Relaxed surfaces of CuMn2AlO6 (P-1)

Miller indices refer to the conventional cell with roughly a = 4.9 Å, b = 5.0 Å, c = 10.2 Å, alpha = 78.7°, beta = 79.6°, gamma = 61.7°. A slab's termination, or an adsorbate's site, needn't be the most stable one. Unless it was free, the lattice is the bulk crystal's, which may come from another functional.

A (-113) slab (8 Al, 8 Cu, 16 Mn and 48 O atoms), relaxed in r2SCAN+U:
80
Lattice="8.5418 0 0 -2.1516 12.4594 0 0 0 20.7243" pbc="T T F"
O 6.224 2.205 7.02
O 5.743 8.171 7.004
O -0.151 7.934 7.095
Mn -1.357 9.362 7.189
O 0.574 1.946 7.277
Mn 4.809 3.349 7.309
Mn 7.659 3.23 7.419
Mn 1.449 9.055 7.362
O 2.984 10.342 7.385
O 0.144 10.483 7.379
O 5.879 10.784 7.447
Cu 0.096 0.192 7.542
Al 4.284 9.022 7.494
O 3.46 2.013 7.597
O 0.611 4.414 7.632
Cu 7.094 6.616 7.645
O 2.899 7.862 7.555
O 3.29 4.469 7.658
O 6.322 4.697 7.654
Al 1.969 3.048 7.777
Al 0.146 10.816 9.198
Cu 4.286 1.559 9.299
O 4.362 9.432 9.291
Mn 2.951 10.748 9.253
O 4.373 12.011 9.334
O -1.347 12.077 9.255
O 1.57 12.089 9.336
Mn 0.534 4.775 9.449
O -1.284 9.571 9.431
O 1.547 9.572 9.407
Mn 5.79 10.759 9.361
O 4.807 3.432 9.537
Mn 3.387 4.659 9.5
O -0.929 6.015 9.486
O 4.78 5.956 9.54
Cu 2.968 7.742 9.46
O 1.92 3.461 9.568
Al 6.219 4.657 9.575
O 2.01 5.997 9.63
O 7.7 3.507 9.672
O 5.018 1.098 11.075
O 0.014 11.068 11.116
O 2.257 1.145 11.178
O 7.911 1.174 11.208
O 5.788 11.11 11.205
Mn -1.361 12.406 11.245
Al 4.348 12.408 11.172
O 0.478 7.491 11.34
O 3.308 7.495 11.314
Cu -0.952 9.324 11.287
O 2.953 11.049 11.261
Mn 1.491 12.289 11.299
Cu -0.111 3.046 11.449
O 0.455 4.975 11.411
O 6.192 5.055 11.414
Mn 4.776 6.309 11.384
O 3.373 4.989 11.49
Al 1.879 6.248 11.55
Mn -0.926 6.317 11.495
O 6.205 7.634 11.455
Al 2.21 1.559 12.967
O 0.888 0.137 13.087
O 3.565 0.194 13.115
O 0.718 2.592 13.149
Cu 3.476 10.446 13.101
O 4.246 12.366 13.092
Cu 4.086 4.414 13.201
O -0.877 9.202 13.192
Mn 5.06 1.376 13.328
O 4.689 6.285 13.299
Al 6.28 8.042 13.253
Mn 7.911 1.255 13.438
O 1.88 6.581 13.369
O -0.96 6.723 13.363
Mn 0.574 8.009 13.385
O 3.605 2.661 13.466
Mn 3.38 7.703 13.559
O 6.496 2.399 13.728
O 4.821 8.895 13.742
O 2.174 9.13 13.651

A (-113) slab with H2O added as an adsorbate (8 Al, 8 Cu, 2 H, 16 Mn and 49 O atoms), relaxed in r2SCAN+U with the first 20 atoms held:
83
Lattice="8.5418 0 0 -2.1516 12.4594 0 0 0 20.7243" pbc="T T F"
O 5.77 8.158 5.748
O 6.188 2.211 5.775
O -0.128 7.927 5.84
Mn -1.327 9.357 5.922
O 0.546 1.951 6.025
Mn 4.777 3.359 6.059
Mn 1.477 9.045 6.089
O 3.017 10.323 6.116
O 0.178 10.475 6.109
Mn 7.626 3.232 6.172
Al 4.306 8.998 6.243
O 5.911 10.777 6.177
Cu 0.1 0.19 6.28
O 3.431 2.02 6.349
O 2.918 7.844 6.3
O 0.578 4.417 6.385
O 3.255 4.476 6.412
O 6.288 4.699 6.406
Cu 7.074 6.633 6.394
Al 1.938 3.052 6.53
Cu 4.273 1.558 8.033
O 4.389 9.438 8.03
Mn 2.976 10.75 7.979
Al 0.163 10.786 7.955
O -1.32 12.067 7.989
O 1.582 9.558 8.144
Mn 5.811 10.761 8.09
O 4.395 12.019 8.054
O 1.579 12.072 8.072
Mn 0.515 4.783 8.19
O -0.944 6.021 8.221
Cu 2.936 7.751 8.206
O -1.281 9.565 8.197
O 4.786 3.439 8.287
O 1.9 3.467 8.321
Mn 3.369 4.664 8.251
Al 6.198 4.661 8.318
O 4.762 5.972 8.281
O 7.679 3.516 8.414
O 1.999 5.996 8.378
O 5.026 1.107 9.79
O 2.279 1.145 9.897
O 7.948 1.188 9.908
O 0.025 11.052 9.874
O 5.799 11.118 9.939
Al 4.371 12.443 9.889
O 2.978 11.065 9.987
Mn 1.504 12.288 10.037
Mn -1.338 12.409 9.974
O 0.45 4.972 10.143
Mn 4.778 6.34 10.113
O 0.484 7.483 10.07
O 3.294 7.506 10.058
Cu -1.074 9.334 10.096
Cu -0.095 3.055 10.173
O 3.38 5.007 10.247
O 6.172 5.065 10.152
Mn -0.926 6.317 10.221
O 6.211 7.638 10.241
Al 1.875 6.234 10.294
Al 2.235 1.583 11.684
Cu 3.584 10.313 11.668
O 0.904 0.159 11.813
O 3.586 0.227 11.843
O 4.289 12.441 11.797
O 0.749 2.617 11.871
Cu 4.159 4.433 11.927
Mn 5.094 1.404 12.04
O -0.95 9.12 11.985
Mn 7.926 1.293 12.148
O 4.745 6.358 12.053
O -0.918 6.628 12.067
O 1.876 6.564 12.112
Al 6.214 7.887 12.14
Mn 0.548 7.985 12.086
O 3.636 2.691 12.187
Mn 3.343 7.722 12.285
O 2.125 9.125 12.345
O 4.76 8.947 12.411
O 6.516 2.452 12.45
O 6.335 7.614 14.132
H 7.052 6.988 14.3
H 6.549 8.445 14.572
